Relaxed structures: amorphous Hf0.9Mg0.1O1.16N0.5 on 4H-SiC

The learned potential PET-MAD made the insulator by melting and quenching. DFT then relaxed each cell, the stacks only partly.

A periodic stack with two interfaces, and hydrogen caps where the channel is cut (C120H24Hf34Mg4N22O51Si120), relaxed in r2SCAN:
375
Lattice="9.2284 5.328 0 -9.2284 5.328 0 0 0 43.8096" pbc="T T T"
Si -0.006 0.01 -0.003
Si 1.542 2.669 0.028
Si 0.003 5.339 0.003
Si 3.099 5.317 0.036
Si -1.526 7.999 0.023
Si -4.603 7.994 0.052
C -0.01 1.78 0.62
C 3.077 1.779 0.648
C -4.608 4.449 0.604
C -1.527 4.427 0.587
C 4.633 4.444 0.635
C 7.696 4.45 0.613
C 1.542 4.451 0.616
C -3.059 7.105 0.647
C 0.014 7.107 0.627
C 3.095 7.105 0.62
C 6.149 7.102 0.6
C 1.534 9.754 0.563
Si -0.005 1.777 2.509
Si -4.614 4.443 2.5
Si -1.536 4.435 2.497
Si 1.538 4.442 2.514
Si 4.619 4.442 2.521
Si 7.691 4.442 2.512
Si -6.152 7.1 2.517
Si -3.072 7.099 2.518
Si 0.005 7.105 2.51
Si 3.08 7.106 2.508
Si 6.151 7.104 2.501
Si 1.537 9.763 2.486
C -1.538 0.888 3.142
C 1.538 0.888 3.142
C -6.152 3.552 3.142
C -3.076 3.552 3.142
C 0 3.552 3.142
C 3.076 3.552 3.142
C 6.152 3.552 3.142
C -4.614 6.216 3.142
C -1.538 6.216 3.142
C 1.538 6.216 3.142
C 4.614 6.216 3.142
C 0 8.88 3.142
Si -1.538 0.888 5.036
Si 1.538 0.888 5.036
Si -6.152 3.552 5.036
Si -3.076 3.552 5.036
Si 0 3.552 5.036
Si 3.076 3.552 5.036
Si 6.152 3.552 5.036
Si -4.614 6.216 5.036
Si -1.538 6.216 5.036
Si 1.538 6.216 5.036
Si 4.614 6.216 5.036
Si 0 8.88 5.036
C -3.076 1.776 5.666
C 0 1.776 5.666
C 3.076 1.776 5.666
C -7.69 4.44 5.666
C -4.614 4.44 5.666
C -1.538 4.44 5.666
C 1.538 4.44 5.666
C 4.614 4.44 5.666
C 7.69 4.44 5.666
C -3.076 7.104 5.666
C 0 7.104 5.666
C 3.076 7.104 5.666
Si -3.076 1.776 7.554
Si 0 1.776 7.554
Si 3.076 1.776 7.554
Si -7.69 4.44 7.554
Si -4.614 4.44 7.554
Si -1.538 4.44 7.554
Si 1.538 4.44 7.554
Si 4.614 4.44 7.554
Si 7.69 4.44 7.554
Si -3.076 7.104 7.554
Si 0 7.104 7.554
Si 3.076 7.104 7.554
C 0 0 8.178
C -4.614 2.664 8.178
C -1.538 2.664 8.178
C 1.538 2.664 8.178
C 4.614 2.664 8.178
C -6.152 5.328 8.178
C -3.076 5.328 8.178
C 0 5.328 8.178
C 3.076 5.328 8.178
C 6.152 5.328 8.178
C -1.538 7.992 8.178
C 1.538 7.992 8.178
Si 0 0 10.071
Si -4.614 2.664 10.071
Si -1.538 2.664 10.071
Si 1.538 2.664 10.071
Si 4.614 2.664 10.071
Si -6.152 5.328 10.071
Si -3.076 5.328 10.071
Si 0 5.328 10.071
Si 3.076 5.328 10.071
Si 6.152 5.328 10.071
Si -1.538 7.992 10.071
Si 1.538 7.992 10.071
C -3.076 1.776 10.702
C 0 1.776 10.702
C 3.076 1.776 10.702
C -7.69 4.44 10.702
C -4.614 4.44 10.702
C -1.538 4.44 10.702
C 1.538 4.44 10.702
C 4.614 4.44 10.702
C 7.69 4.44 10.702
C -3.076 7.104 10.702
C 0 7.104 10.702
C 3.076 7.104 10.702
H -3.076 1.776 11.772
H 0 1.776 11.772
H 3.076 1.776 11.772
H -7.69 4.44 11.772
H -4.614 4.44 11.772
H -1.538 4.44 11.772
H 1.538 4.44 11.772
H 4.614 4.44 11.772
H 7.69 4.44 11.772
H -3.076 7.104 11.772
H 0 7.104 11.772
H 3.076 7.104 11.772
H -3.076 1.776 15.632
H 0 1.776 15.632
H 3.076 1.776 15.632
H -7.69 4.44 15.632
H -4.614 4.44 15.632
H -1.538 4.44 15.632
H 1.538 4.44 15.632
H 4.614 4.44 15.632
H 7.69 4.44 15.632
H -3.076 7.104 15.632
H 0 7.104 15.632
H 3.076 7.104 15.632
C -3.076 1.776 16.702
C 0 1.776 16.702
C 3.076 1.776 16.702
C -7.69 4.44 16.702
C -4.614 4.44 16.702
C -1.538 4.44 16.702
C 1.538 4.44 16.702
C 4.614 4.44 16.702
C 7.69 4.44 16.702
C -3.076 7.104 16.702
C 0 7.104 16.702
C 3.076 7.104 16.702
Si 0 0 17.333
Si -4.614 2.664 17.333
Si -1.538 2.664 17.333
Si 1.538 2.664 17.333
Si 4.614 2.664 17.333
Si -6.152 5.328 17.333
Si -3.076 5.328 17.333
Si 0 5.328 17.333
Si 3.076 5.328 17.333
Si 6.152 5.328 17.333
Si -1.538 7.992 17.333
Si 1.538 7.992 17.333
C 0 0 19.227
C -4.614 2.664 19.227
C -1.538 2.664 19.227
C 1.538 2.664 19.227
C 4.614 2.664 19.227
C -6.152 5.328 19.227
C -3.076 5.328 19.227
C 0 5.328 19.227
C 3.076 5.328 19.227
C 6.152 5.328 19.227
C -1.538 7.992 19.227
C 1.538 7.992 19.227
Si -3.076 1.776 19.85
Si 0 1.776 19.85
Si 3.076 1.776 19.85
Si -7.69 4.44 19.85
Si -4.614 4.44 19.85
Si -1.538 4.44 19.85
Si 1.538 4.44 19.85
Si 4.614 4.44 19.85
Si 7.69 4.44 19.85
Si -3.076 7.104 19.85
Si 0 7.104 19.85
Si 3.076 7.104 19.85
C -3.076 1.776 21.738
C 0 1.776 21.738
C 3.076 1.776 21.738
C -7.69 4.44 21.738
C -4.614 4.44 21.738
C -1.538 4.44 21.738
C 1.538 4.44 21.738
C 4.614 4.44 21.738
C 7.69 4.44 21.738
C -3.076 7.104 21.738
C 0 7.104 21.738
C 3.076 7.104 21.738
Si -1.538 0.888 22.369
Si 1.538 0.888 22.369
Si -6.152 3.552 22.369
Si -3.076 3.552 22.369
Si 0 3.552 22.369
Si 3.076 3.552 22.369
Si 6.152 3.552 22.369
Si -4.614 6.216 22.369
Si -1.538 6.216 22.369
Si 1.538 6.216 22.369
Si 4.614 6.216 22.369
Si 0 8.88 22.369
C -1.538 0.888 24.262
C 1.538 0.888 24.262
C -6.152 3.552 24.262
C -3.076 3.552 24.262
C 0 3.552 24.262
C 3.076 3.552 24.262
C 6.152 3.552 24.262
C -4.614 6.216 24.262
C -1.538 6.216 24.262
C 1.538 6.216 24.262
C 4.614 6.216 24.262
C 0 8.88 24.262
Si -3.083 1.786 24.886
Si -0.003 1.778 24.907
Si 3.07 1.776 24.88
Si -4.619 4.433 24.889
Si -1.536 4.436 24.874
Si 1.542 4.437 24.902
Si 4.619 4.435 24.873
Si -3.073 7.109 24.883
Si -0.001 7.105 24.896
Si 3.076 7.102 24.908
Si -1.533 9.76 24.908
Si 1.528 9.764 24.93
C -1.538 4.442 26.747
C 4.638 4.422 26.747
C -3.099 1.804 26.782
C -0.019 1.788 26.818
C 3.056 1.772 26.758
C -4.628 4.431 26.774
C 1.547 4.429 26.805
C -3.076 7.111 26.768
C -0.009 7.099 26.785
C 3.069 7.091 26.813
C -1.534 9.754 26.816
C 1.509 9.76 26.879
Si -3.077 5.336 27.336
Si 6.158 5.35 27.327
Si -4.626 7.967 27.343
Si -1.568 2.693 27.397
Si 1.535 2.653 27.424
Si -6.154 5.33 27.403
Si -0.005 5.324 27.37
Si 3.118 5.288 27.436
Si 4.579 8.001 27.449
Si -0.041 0.025 27.504
Si -1.538 7.964 27.464
Si 1.518 7.953 27.459
O -3.051 5.321 28.944
O 4.525 2.626 29.009
O -0.023 5.294 29.012
O -6.094 5.448 29.02
O 6.175 5.462 28.974
O -0.244 0.213 29.134
O 1.563 2.622 29.105
O -4.718 2.727 29.15
O -1.669 2.739 29.084
N 3.349 5.195 29.127
O -1.495 7.842 29.105
O 1.529 7.752 29.108
Hf 4.987 4.296 30.196
Hf -1.574 1.069 30.349
Hf -3.471 4.011 30.339
Hf 2.819 6.751 30.273
Hf -6.049 6.866 30.383
Hf 0.437 3.86 30.483
Hf -0.712 6.771 30.628
N -1.464 4.822 31.237
O 1.174 5.732 31.204
O 6.812 4.799 31.257
O -4.548 5.387 31.362
O 4.496 2.73 31.548
N -0.43 2.269 31.65
O 2.026 3.039 31.609
O 4.08 5.427 31.56
O -7.157 5.697 31.654
N -3.18 2.473 31.828
O -2.148 7.409 32.045
O 0.266 8.076 31.974
O 3.076 7.781 32.089
Hf -1.756 3.529 32.822
Hf 1.837 9.278 32.756
Hf 0.949 1.481 32.916
Hf -3.649 6.417 32.873
Hf -1.689 9.24 32.943
Mg 1.35 6.467 33.123
Hf 3.274 3.64 33.168
Hf 4.709 6.601 33.178
N -0.046 10.365 33.373
O 5.904 4.994 33.808
N 3.042 5.494 34.002
N -2.683 5.122 34.13
N -4.63 7.683 34.233
N 1.808 2.647 34.377
O 0.227 5.509 34.424
O 1.579 8.077 34.45
N -6.751 5.119 34.477
O -4.51 2.725 34.609
O -1.381 2.719 34.756
N -1.543 8.455 34.957
Hf 0.209 9.609 35.364
Hf -1.207 6.373 35.524
Hf 5.624 3.712 35.627
Hf -6.023 6.724 35.551
Hf -2.909 3.636 35.682
Hf 1.941 5.3 35.798
Hf 3.152 8.785 35.823
Mg 0.283 2.384 35.881
O -0.324 0.563 36.405
O 3.436 3.854 36.463
O -4.862 5.073 36.468
N 0.322 6.458 36.914
N 2.988 6.819 36.852
N -1.952 4.957 36.973
N -3.45 7.526 37.031
N 1.442 9.249 37.042
O 0.907 3.84 37.06
O 5.816 5.094 37.067
O 2.089 1.541 37.28
O -3.843 2.795 37.297
Hf -3.554 5.657 38.051
Hf 4.616 6.498 38.112
Hf 1.529 7.577 38.222
Hf 2.675 3.255 38.333
Hf -0.235 5.007 38.325
Hf -8.827 5.364 38.296
Hf -3.084 8.872 38.645
O 4.374 4.391 39.127
N 7.852 4.577 39.18
O 1.478 4.375 39.498
N 0.139 6.688 39.624
O -0.008 1.521 39.699
O -7.638 4.586 39.734
O -4.482 4.614 39.745
O -1.732 4.589 39.686
N 3.083 7.007 39.684
N -3.088 7.064 39.672
O 3.044 1.86 39.814
O 6.017 6.948 39.908
Hf 7.641 5.902 40.713
Hf -3.033 3.597 40.84
Hf 1.672 5.958 40.872
Hf -1.466 6.522 40.917
Mg 2.932 8.896 40.885
Hf 1.556 1.053 41.017
Hf -4.613 6.463 41.007
Mg 4.595 6.17 41.163
N -3.027 5.346 42.047
N -6.165 5.377 42.044
O -0.064 0.143 42.13
O -1.678 2.578 42.086
O -4.592 2.697 42.108
O 6.182 5.354 42.129
O 0.01 5.45 42.149
O 1.672 7.784 42.111
O 1.494 2.616 42.215
O 3.139 5.328 42.195
O -4.569 7.966 42.243
O -1.488 7.993 42.204
Si 1.555 7.957 43.747
Si -1.544 2.648 43.758
Si -4.612 2.681 43.796
Si -6.149 5.34 43.765
Si -3.061 5.34 43.785
Si 6.161 5.319 43.796

A periodic stack with two interfaces, and hydrogen caps where the channel is cut (C120H24Hf34Mg4N22O51Si120), relaxed in r2SCAN:
375
Lattice="9.2284 5.328 0 -9.2284 5.328 0 0 0 43.9344" pbc="T T T"
Si 4.571 2.659 0.023
Si -1.551 2.599 0.053
Si -3.082 5.326 0.328
C -0.014 1.738 0.626
C 3.047 1.764 0.641
C -4.621 4.412 0.568
C -1.517 4.427 0.565
C 1.532 4.438 0.619
C 4.606 4.434 0.642
C -0.004 7.107 0.566
C 3.098 7.101 0.592
C -1.543 9.744 0.613
C 1.551 9.745 0.597
C -3.088 7.101 0.653
C 6.151 7.078 0.654
Si -0.002 1.76 2.505
Si 3.064 1.776 2.506
Si -4.624 4.432 2.525
Si -1.526 4.438 2.532
Si 1.541 4.443 2.495
Si 4.608 4.441 2.508
Si -3.078 7.111 2.547
Si 0.004 7.109 2.477
Si 3.083 7.101 2.489
Si 6.15 7.09 2.518
Si -1.535 9.763 2.491
Si 1.537 9.765 2.49
C -1.538 0.888 3.142
C 1.538 0.888 3.142
C -6.152 3.552 3.142
C -3.076 3.552 3.142
C 0 3.552 3.142
C 3.076 3.552 3.142
C 6.152 3.552 3.142
C -4.614 6.216 3.142
C -1.538 6.216 3.142
C 1.538 6.216 3.142
C 4.614 6.216 3.142
C 0 8.88 3.142
Si -1.538 0.888 5.036
Si 1.538 0.888 5.036
Si -6.152 3.552 5.036
Si -3.076 3.552 5.036
Si 0 3.552 5.036
Si 3.076 3.552 5.036
Si 6.152 3.552 5.036
Si -4.614 6.216 5.036
Si -1.538 6.216 5.036
Si 1.538 6.216 5.036
Si 4.614 6.216 5.036
Si 0 8.88 5.036
C -3.076 1.776 5.666
C 0 1.776 5.666
C 3.076 1.776 5.666
C -7.69 4.44 5.666
C -4.614 4.44 5.666
C -1.538 4.44 5.666
C 1.538 4.44 5.666
C 4.614 4.44 5.666
C 7.69 4.44 5.666
C -3.076 7.104 5.666
C 0 7.104 5.666
C 3.076 7.104 5.666
Si -3.076 1.776 7.554
Si 0 1.776 7.554
Si 3.076 1.776 7.554
Si -7.69 4.44 7.554
Si -4.614 4.44 7.554
Si -1.538 4.44 7.554
Si 1.538 4.44 7.554
Si 4.614 4.44 7.554
Si 7.69 4.44 7.554
Si -3.076 7.104 7.554
Si 0 7.104 7.554
Si 3.076 7.104 7.554
C 0 0 8.178
C -4.614 2.664 8.178
C -1.538 2.664 8.178
C 1.538 2.664 8.178
C 4.614 2.664 8.178
C -6.152 5.328 8.178
C -3.076 5.328 8.178
C 0 5.328 8.178
C 3.076 5.328 8.178
C 6.152 5.328 8.178
C -1.538 7.992 8.178
C 1.538 7.992 8.178
Si 0 0 10.071
Si -4.614 2.664 10.071
Si -1.538 2.664 10.071
Si 1.538 2.664 10.071
Si 4.614 2.664 10.071
Si -6.152 5.328 10.071
Si -3.076 5.328 10.071
Si 0 5.328 10.071
Si 3.076 5.328 10.071
Si 6.152 5.328 10.071
Si -1.538 7.992 10.071
Si 1.538 7.992 10.071
C -3.076 1.776 10.702
C 0 1.776 10.702
C 3.076 1.776 10.702
C -7.69 4.44 10.702
C -4.614 4.44 10.702
C -1.538 4.44 10.702
C 1.538 4.44 10.702
C 4.614 4.44 10.702
C 7.69 4.44 10.702
C -3.076 7.104 10.702
C 0 7.104 10.702
C 3.076 7.104 10.702
H -3.076 1.776 11.772
H 0 1.776 11.772
H 3.076 1.776 11.772
H -7.69 4.44 11.772
H -4.614 4.44 11.772
H -1.538 4.44 11.772
H 1.538 4.44 11.772
H 4.614 4.44 11.772
H 7.69 4.44 11.772
H -3.076 7.104 11.772
H 0 7.104 11.772
H 3.076 7.104 11.772
H -3.076 1.776 15.632
H 0 1.776 15.632
H 3.076 1.776 15.632
H -7.69 4.44 15.632
H -4.614 4.44 15.632
H -1.538 4.44 15.632
H 1.538 4.44 15.632
H 4.614 4.44 15.632
H 7.69 4.44 15.632
H -3.076 7.104 15.632
H 0 7.104 15.632
H 3.076 7.104 15.632
C -3.076 1.776 16.702
C 0 1.776 16.702
C 3.076 1.776 16.702
C -7.69 4.44 16.702
C -4.614 4.44 16.702
C -1.538 4.44 16.702
C 1.538 4.44 16.702
C 4.614 4.44 16.702
C 7.69 4.44 16.702
C -3.076 7.104 16.702
C 0 7.104 16.702
C 3.076 7.104 16.702
Si 0 0 17.333
Si -4.614 2.664 17.333
Si -1.538 2.664 17.333
Si 1.538 2.664 17.333
Si 4.614 2.664 17.333
Si -6.152 5.328 17.333
Si -3.076 5.328 17.333
Si 0 5.328 17.333
Si 3.076 5.328 17.333
Si 6.152 5.328 17.333
Si -1.538 7.992 17.333
Si 1.538 7.992 17.333
C 0 0 19.227
C -4.614 2.664 19.227
C -1.538 2.664 19.227
C 1.538 2.664 19.227
C 4.614 2.664 19.227
C -6.152 5.328 19.227
C -3.076 5.328 19.227
C 0 5.328 19.227
C 3.076 5.328 19.227
C 6.152 5.328 19.227
C -1.538 7.992 19.227
C 1.538 7.992 19.227
Si -3.076 1.776 19.85
Si 0 1.776 19.85
Si 3.076 1.776 19.85
Si -7.69 4.44 19.85
Si -4.614 4.44 19.85
Si -1.538 4.44 19.85
Si 1.538 4.44 19.85
Si 4.614 4.44 19.85
Si 7.69 4.44 19.85
Si -3.076 7.104 19.85
Si 0 7.104 19.85
Si 3.076 7.104 19.85
C -3.076 1.776 21.738
C 0 1.776 21.738
C 3.076 1.776 21.738
C -7.69 4.44 21.738
C -4.614 4.44 21.738
C -1.538 4.44 21.738
C 1.538 4.44 21.738
C 4.614 4.44 21.738
C 7.69 4.44 21.738
C -3.076 7.104 21.738
C 0 7.104 21.738
C 3.076 7.104 21.738
Si -1.538 0.888 22.369
Si 1.538 0.888 22.369
Si -6.152 3.552 22.369
Si -3.076 3.552 22.369
Si 0 3.552 22.369
Si 3.076 3.552 22.369
Si 6.152 3.552 22.369
Si -4.614 6.216 22.369
Si -1.538 6.216 22.369
Si 1.538 6.216 22.369
Si 4.614 6.216 22.369
Si 0 8.88 22.369
C -1.538 0.888 24.262
C 1.538 0.888 24.262
C -6.152 3.552 24.262
C -3.076 3.552 24.262
C 0 3.552 24.262
C 3.076 3.552 24.262
C 6.152 3.552 24.262
C -4.614 6.216 24.262
C -1.538 6.216 24.262
C 1.538 6.216 24.262
C 4.614 6.216 24.262
C 0 8.88 24.262
Si 0.001 1.783 24.881
Si 3.08 1.779 24.872
Si -4.608 4.431 24.887
Si -1.538 4.441 24.893
Si 1.539 4.448 24.898
Si 4.603 4.442 24.896
Si 7.695 4.443 24.892
Si -3.068 7.108 24.905
Si 0.001 7.099 24.921
Si 3.073 7.103 24.912
Si 6.148 7.104 24.889
Si 1.541 9.765 24.882
C -6.139 7.11 26.738
C 0.015 1.81 26.77
C -7.675 4.447 26.768
C -4.593 4.422 26.782
C -1.547 4.446 26.773
C 4.59 4.449 26.789
C 1.538 4.463 26.789
C 7.713 4.468 26.797
C -3.05 7.123 26.815
C 0.006 7.104 26.845
C 3.068 7.117 26.825
C 6.147 7.096 26.778
Si 1.569 2.692 27.343
Si -6.115 5.335 27.341
Si 6.137 5.315 27.342
Si 0.046 0.05 27.361
Si -1.544 2.67 27.411
Si 4.614 2.665 27.414
Si -3.076 5.334 27.381
Si 1.535 8.017 27.441
Si 4.622 7.976 27.447
Si -0.018 5.304 27.479
Si 3.048 5.345 27.496
Si -1.507 8.029 27.469
O 0.225 0.129 29.019
O 1.67 2.712 29.003
O 6.05 5.258 29.025
O -6.04 5.399 28.964
N -1.646 2.651 29.11
N 4.621 2.679 29.12
O -3.094 5.339 29.058
O 4.595 7.845 29.107
O 1.56 8.109 29.122
O -1.395 8.227 29.102
N -0.081 5.113 29.187
N 2.97 5.372 29.261
Hf -7.254 6.337 30.22
Hf 4.593 4.328 30.287
Hf -1.669 4.399 30.268
Hf 6.607 6.757 30.311
Hf 2.976 7.329 30.345
Hf 1.355 4.324 30.404
Hf -0.334 9.35 30.408
Hf -3.924 6.701 30.528
O -7.815 4.68 31.27
O 4.764 6.252 31.323
O 0.819 2.292 31.358
O -2.224 6.004 31.415
N 7.817 5.515 31.501
O 1.608 6.304 31.532
N -5.66 6.419 31.631
O -2.557 2.887 31.749
O 3.042 4.002 31.717
N -3.628 8.446 31.706
O -0.222 4.449 31.836
O 3.598 8.557 31.994
O -0.699 8.298 32.091
Hf -0.529 6.356 32.583
Hf -0.472 1.85 32.822
Hf 7.019 4.155 33.044
Hf -6.686 4.969 32.996
Hf 5.019 7.549 32.995
Hf 3.941 2.659 33.056
Mg 2.375 5.301 33.127
N 0.849 0.707 33.844
O 6.708 6.347 33.821
O -1.807 6.613 33.997
O 5.308 3.798 34.176
O 3.701 6.388 34.184
O 0.901 6.045 34.273
O -5.495 6.213 34.383
O -3.813 3.415 34.539
N 2.505 3.64 34.461
N 2.107 9.014 34.479
O -0.76 3.05 34.598
O -1.208 9.142 34.782
Hf 0.57 10.058 35.439
Hf 2.138 7.341 35.501
Hf 0.506 4.3 35.602
Hf 4.222 4.706 35.6
Hf -2.356 2.042 35.672
Hf 2.517 1.992 35.843
Hf -1.515 7.21 35.837
Hf -4.402 4.67 36.038
O -3.319 6.308 36.236
O -0.612 5.575 36.544
O 0.499 8.052 36.507
O -0.987 0.879 36.625
O 2.67 5.637 36.741
N 5.513 6.015 36.731
N 3.94 3.076 36.835
N -7.359 5.609 36.825
O -2.907 3.533 36.898
O 3.5 8.394 36.856
N 1.134 3.045 37.126
O -2.442 8.479 37.253
Hf 7.031 4.973 37.91
Hf 4.249 7 38.122
Hf -4.026 7.316 38.149
O -4.51 5.3 38.185
Hf 0.496 1.277 38.363
Hf 2.663 4.059 38.417
Mg -6.365 4.772 38.453
Mg 0.551 8.261 38.498
O -0.346 10.002 38.622
Mg -2.918 4.112 38.797
O 3.155 5.88 39.335
O -3.891 2.567 39.432
N 4.004 2.971 39.544
O 2.213 8.6 39.522
O 6.086 5.276 39.592
O -2.665 7.423 39.638
O -0.946 2.052 39.654
N -7.359 6.109 39.742
O 0.21 6.883 39.766
O 1.28 4.229 39.856
O -1.887 4.588 40.321
Hf -1.346 6.444 40.845
Hf 1.819 6.213 40.934
Hf -0.15 3.451 41.039
Hf 5.85 3.58 41.093
Hf -7.639 4.514 41.135
Hf 6.266 6.956 41.076
Hf 2.955 1.972 41.174
N 0.071 5.376 42.101
O -4.353 2.55 42.232
N 1.363 2.683 42.214
N 6.129 5.304 42.211
N -6.178 5.397 42.155
N -1.816 7.925 42.164
O 1.631 7.93 42.216
O -1.581 2.565 42.325
N 4.54 2.665 42.282
O 2.995 5.413 42.289
O 0.06 10.466 42.26
Si 0.047 5.347 43.836
Si -1.567 7.992 43.846
Si 1.501 2.657 43.909
Si -6.162 5.346 43.866
Si 3.08 5.31 43.92
Si 6.146 5.298 43.912
Si 4.659 7.939 43.853
Si 1.56 7.97 43.904
Si -0.009 10.608 43.887
